Relaxed structures: Fm-3m Ni(100) on Fd-3m ZrW2(100)

5 cells of Ni(100) on 1 of ZrW2(100), with [031] along [011]; the film is strained by −1.9% and −1.9% in the plane and +2.1% along its normal. The learned potential PET-MAD placed the film on the substrate, for up to three pairs of terminations. DFT then relaxed up to 6 Å on each side of the interface, with the rest of the substrate held and the rest of the film rigid, and the same atoms of each slab alone.

The interface (35 Ni, 14 W and 7 Zr atoms), relaxed in r2SCAN+rVV10:
56
Lattice="5.3788 0 0 0 5.3788 0 0 0 38.4" pbc="T T F"
W 2.693 1.26 7.146
W 2.692 4.116 7.144
Zr 0.003 0.001 7.974
W 1.346 2.691 8.856
W 4.044 2.688 8.855
Zr 2.694 5.377 9.811
W 0.002 1.34 10.755
W 0.002 4.033 10.755
Zr 2.69 2.687 11.703
W 1.345 0 12.67
W 4.034 0 12.67
Zr 0 2.689 13.621
W 2.688 1.341 14.561
W 2.688 4.038 14.56
Zr 5.377 0.001 15.534
W 1.317 2.694 16.438
W 4.056 2.687 16.439
Zr 2.686 0.001 17.376
W 0.037 1.326 18.478
W 5.333 4.057 18.477
Zr 2.684 2.691 18.922
Ni 5.369 0.001 20.647
Ni 2.08 0.986 20.571
Ni 3.279 4.396 20.572
Ni 4.356 2.127 20.667
Ni 1.005 3.254 20.666
Ni 3.753 0.552 22.419
Ni 0.55 1.61 22.439
Ni 2.68 2.691 22.358
Ni 4.81 3.771 22.439
Ni 1.607 4.83 22.419
Ni 5.369 0.001 24.178
Ni 2.152 1.081 24.169
Ni 4.295 2.154 24.18
Ni 1.065 3.227 24.18
Ni 3.208 4.3 24.169
Ni 3.756 0.539 25.945
Ni 0.528 1.615 25.945
Ni 2.68 2.691 25.945
Ni 4.831 3.766 25.945
Ni 1.604 4.842 25.945
Ni 5.369 0.001 27.717
Ni 2.142 1.077 27.717
Ni 4.293 2.153 27.717
Ni 1.066 3.228 27.717
Ni 3.218 4.304 27.717
Ni 3.756 0.539 29.488
Ni 0.528 1.615 29.488
Ni 2.68 2.691 29.488
Ni 4.831 3.766 29.488
Ni 1.604 4.842 29.488
Ni 5.369 0.001 31.259
Ni 2.142 1.077 31.259
Ni 4.293 2.153 31.259
Ni 1.066 3.228 31.259
Ni 3.218 4.304 31.259

The slab of Fd-3m ZrW2(100) alone (14 W and 7 Zr atoms), relaxed in r2SCAN+rVV10:
21
Lattice="5.3788 0 0 0 5.3788 0 0 0 25.6" pbc="T T F"
W 2.693 1.26 6.837
W 2.692 4.116 6.835
Zr 0.003 0.001 7.664
W 1.346 2.691 8.546
W 4.044 2.688 8.545
Zr 2.694 5.377 9.502
W 0.002 1.34 10.445
W 0.002 4.033 10.445
Zr 2.69 2.687 11.394
W 1.345 0 12.36
W 4.034 0 12.36
Zr 0 2.689 13.311
W 2.689 1.348 14.256
W 2.689 4.031 14.255
Zr 0 0 15.219
W 1.341 2.69 16.166
W 4.037 2.69 16.165
Zr 2.69 0 17.058
W 0 1.31 18.001
W 0 4.07 18.001
Zr 2.689 2.69 18.781

The strained slab of Fm-3m Ni(100) alone (35 Ni atoms), relaxed in r2SCAN+rVV10:
35
Lattice="5.3788 0 0 0 5.3788 0 0 0 24" pbc="T T F"
Ni 5.369 0.002 6.726
Ni 2.142 1.077 6.726
Ni 4.294 2.153 6.726
Ni 1.066 3.229 6.726
Ni 3.218 4.305 6.726
Ni 3.756 0.54 8.443
Ni 0.528 1.615 8.443
Ni 2.68 2.691 8.443
Ni 4.832 3.767 8.443
Ni 1.604 4.843 8.443
Ni 5.369 0.002 10.227
Ni 2.142 1.078 10.227
Ni 4.294 2.153 10.227
Ni 1.066 3.229 10.227
Ni 3.218 4.305 10.227
Ni 3.756 0.54 12
Ni 0.528 1.615 12
Ni 2.68 2.691 12
Ni 4.832 3.767 12
Ni 1.604 4.843 12
Ni 5.369 0.002 13.771
Ni 2.142 1.077 13.771
Ni 4.294 2.153 13.771
Ni 1.066 3.229 13.771
Ni 3.218 4.305 13.771
Ni 3.756 0.54 15.543
Ni 0.528 1.615 15.543
Ni 2.68 2.691 15.543
Ni 4.832 3.767 15.543
Ni 1.604 4.843 15.543
Ni 5.369 0.002 17.314
Ni 2.142 1.077 17.314
Ni 4.294 2.153 17.314
Ni 1.066 3.229 17.314
Ni 3.218 4.305 17.314

The interface (35 Ni, 14 W and 7 Zr atoms), relaxed in r2SCAN+rVV10:
56
Lattice="5.3788 0 0 0 5.3788 0 0 0 38.4" pbc="T T F"
Zr 0.013 2.688 6.947
W 2.696 1.332 7.712
W 2.698 4.049 7.709
Zr 0.005 5.374 8.613
W 1.347 2.69 9.56
W 4.042 2.689 9.559
Zr 2.692 5.377 10.5
W 0.002 1.335 11.457
W 0.002 4.04 11.456
Zr 2.689 2.689 12.41
W 1.345 0 13.361
W 4.034 0 13.361
Zr 5.378 2.69 14.3
W 2.685 1.341 15.275
W 2.689 4.039 15.275
Zr 5.376 0 16.209
W 1.348 2.682 17.16
W 4.024 2.697 17.159
Zr 2.684 0 18.272
W 5.257 1.32 18.969
W 0.108 4.06 18.97
Ni 3.232 1.646 20.665
Ni 2.125 3.732 20.666
Ni 1.143 0.505 20.804
Ni 4.214 4.872 20.802
Ni 5.367 2.689 20.989
Ni 4.811 1.059 22.594
Ni 1.632 2.138 22.579
Ni 3.724 3.24 22.579
Ni 0.544 4.319 22.594
Ni 2.678 5.378 22.58
Ni 3.215 1.609 24.346
Ni 5.367 2.689 24.345
Ni 2.139 3.769 24.346
Ni 1.06 0.545 24.355
Ni 4.295 4.832 24.355
Ni 2.677 -0.001 26.122
Ni 4.829 1.075 26.122
Ni 1.601 2.151 26.122
Ni 3.753 3.227 26.122
Ni 0.525 4.303 26.122
Ni 1.063 0.537 27.893
Ni 3.215 1.613 27.893
Ni 5.367 2.689 27.893
Ni 2.139 3.765 27.893
Ni 4.291 4.84 27.893
Ni 2.677 -0.001 29.664
Ni 4.829 1.075 29.664
Ni 1.601 2.151 29.664
Ni 3.753 3.227 29.664
Ni 0.525 4.303 29.664
Ni 1.063 0.537 31.436
Ni 3.215 1.613 31.436
Ni 5.367 2.689 31.436
Ni 2.139 3.765 31.436
Ni 4.291 4.84 31.436

The slab of Fd-3m ZrW2(100) alone (14 W and 7 Zr atoms), relaxed in r2SCAN+rVV10:
21
Lattice="5.3788 0 0 0 5.3788 0 0 0 25.6" pbc="T T F"
Zr 0.013 2.688 6.834
W 2.696 1.332 7.599
W 2.698 4.049 7.597
Zr 0.005 5.374 8.5
W 1.347 2.69 9.447
W 4.042 2.689 9.446
Zr 2.692 5.377 10.387
W 0.002 1.335 11.345
W 0.002 4.04 11.343
Zr 2.689 2.689 12.298
W 1.345 0 13.249
W 4.034 0 13.249
Zr 0 2.689 14.196
W 2.689 1.343 15.155
W 2.689 4.036 15.154
Zr 0 0 16.087
W 1.353 2.69 17.073
W 4.026 2.689 17.073
Zr 2.689 0 17.986
W 0.004 1.267 18.786
W 5.374 4.112 18.786
